Relaxed surfaces of Cu3Cd2Ge (P4132)

Miller indices refer to the conventional cell with roughly a = 7.2 Å. A slab's termination, or an adsorbate's site, needn't be the most stable one. Unless it was free, the lattice is the bulk crystal's, which may come from another functional.

A (100) slab with H added as an adsorbate (16 Cd, 24 Cu, 8 Ge and 1 H atoms), relaxed in r2SCAN with the first 24 atoms held:
49
Lattice="7.1334 0 0 0 7.1334 0 0 0 28.4403" pbc="T T F"
Cd 1.881 1.661 6.316
Ge 0.965 4.356 6.637
Cu 6.439 2.517 6.813
Cd 6.882 6.946 6.815
Cu 4.457 1.059 6.912
Cd 3.908 3.696 7.008
Cu 2.481 6.185 6.972
Ge 4.54 6.193 8.315
Cu 6.253 4.49 8.406
Cu 2.751 0.802 8.731
Cu 0.968 2.835 8.703
Cd 5.51 1.865 9.3
Cd 1.53 5.513 9.425
Ge 2.785 2.697 10.249
Cu 4.449 4.503 10.251
Cu 6.142 6.316 10.278
Cu 0.883 0.964 10.374
Cd 7.02 3.692 11.13
Cd 3.458 6.983 11.252
Cu 2.601 4.411 12.021
Ge 6.215 0.887 12.072
Cu 4.455 2.645 12.073
Cu 0.828 6.242 12.109
Cd 5.221 5.27 12.919
Cd 1.914 1.696 13.016
Cu 6.286 2.673 13.832
Cu 4.52 0.838 13.886
Ge 0.912 4.443 13.861
Cu 2.679 6.197 13.893
Cd 3.657 3.427 14.707
Cd 0.132 0.122 14.809
Cu 0.968 2.717 15.638
Cu 6.259 4.491 15.596
Cu 2.717 0.95 15.686
Ge 4.418 6.269 15.681
Cd 5.494 1.825 16.471
Cd 1.729 5.528 16.613
Cu 4.381 4.399 17.266
Cu 6.222 6.329 17.29
Cu 0.86 0.946 17.527
Ge 2.605 2.644 17.609
Cd 7.129 3.606 18.263
Cd 3.296 0.185 18.806
Cu 4.652 2.654 19.005
Cu 2.644 4.639 19.077
Cu 0.722 6.165 19.181
Ge 6.2 0.853 19.348
Cd 5.212 5.295 19.69
H 1.474 5.102 20.143

A (100) slab with H added as an adsorbate (16 Cd, 24 Cu, 8 Ge and 1 H atoms), relaxed in r2SCAN with the first 24 atoms held:
49
Lattice="7.1334 0 0 0 7.1334 0 0 0 28.4403" pbc="T T F"
Cd 1.881 1.661 6.316
Ge 0.965 4.356 6.637
Cu 6.439 2.517 6.813
Cd 6.882 6.946 6.815
Cu 4.457 1.059 6.912
Cd 3.908 3.696 7.008
Cu 2.481 6.185 6.972
Ge 4.54 6.193 8.315
Cu 6.253 4.49 8.406
Cu 2.751 0.802 8.731
Cu 0.968 2.835 8.703
Cd 5.51 1.865 9.3
Cd 1.53 5.513 9.425
Ge 2.785 2.697 10.249
Cu 4.449 4.503 10.251
Cu 6.142 6.316 10.278
Cu 0.883 0.964 10.374
Cd 7.02 3.692 11.13
Cd 3.458 6.983 11.252
Cu 2.601 4.411 12.021
Ge 6.215 0.887 12.072
Cu 4.455 2.645 12.073
Cu 0.828 6.242 12.109
Cd 5.221 5.27 12.919
Cd 1.901 1.696 13.032
Cu 6.293 2.667 13.849
Cu 4.532 0.842 13.917
Ge 0.913 4.442 13.85
Cu 2.671 6.21 13.866
Cd 3.673 3.414 14.691
Cd 0.113 0.114 14.859
Cu 6.294 4.534 15.583
Cu 2.689 0.905 15.7
Cu 0.984 2.739 15.663
Ge 4.374 6.254 15.66
Cd 5.58 1.959 16.593
Cd 1.665 5.4 16.701
Cu 4.401 4.381 17.188
Cu 6.144 6.38 17.293
Cu 0.866 0.925 17.539
Ge 2.624 2.615 17.572
Cd 3.291 0.068 18.79
Cd 0.248 3.408 18.939
Cu 4.568 2.652 19.138
Cu 0.749 6.081 19.137
Cu 2.752 4.53 19.195
Ge 6.185 0.816 19.345
Cd 5.336 5.248 19.677
H 3.848 3.751 20.247

A (100) slab (16 Cd, 24 Cu and 8 Ge atoms), relaxed in r2SCAN with the first 24 atoms held:
48
Lattice="7.1334 0 0 0 7.1334 0 0 0 28.4403" pbc="T T F"
Cd 1.881 1.661 6.316
Ge 0.965 4.356 6.637
Cu 6.439 2.517 6.813
Cd 6.882 6.946 6.815
Cu 4.457 1.059 6.912
Cd 3.908 3.696 7.008
Cu 2.481 6.185 6.972
Ge 4.54 6.193 8.315
Cu 6.253 4.49 8.406
Cu 2.751 0.802 8.731
Cu 0.968 2.835 8.703
Cd 5.51 1.865 9.3
Cd 1.53 5.513 9.425
Ge 2.785 2.697 10.249
Cu 4.449 4.503 10.251
Cu 6.142 6.316 10.278
Cu 0.883 0.964 10.374
Cd 7.02 3.692 11.13
Cd 3.458 6.983 11.252
Cu 2.601 4.411 12.021
Ge 6.215 0.887 12.072
Cu 4.455 2.645 12.073
Cu 0.828 6.242 12.109
Cd 5.221 5.27 12.919
Cd 1.914 1.703 13.024
Cu 6.307 2.676 13.831
Cu 4.534 0.846 13.923
Ge 0.918 4.45 13.865
Cu 2.681 6.207 13.869
Cd 3.675 3.418 14.695
Cd 0.114 0.128 14.814
Cu 6.249 4.539 15.566
Cu 2.684 0.935 15.693
Cu 0.987 2.751 15.665
Ge 4.343 6.268 15.696
Cd 5.6 1.952 16.516
Cd 1.617 5.429 16.644
Cu 4.383 4.374 17.215
Cu 6.159 6.407 17.241
Cu 0.872 0.924 17.535
Ge 2.585 2.625 17.618
Cd 3.233 0.124 18.913
Cu 4.643 2.618 18.966
Cu 2.674 4.623 19.03
Cd 0.254 3.375 19.147
Cu 0.692 6.08 19.128
Ge 6.165 0.795 19.306
Cd 5.251 5.231 19.627
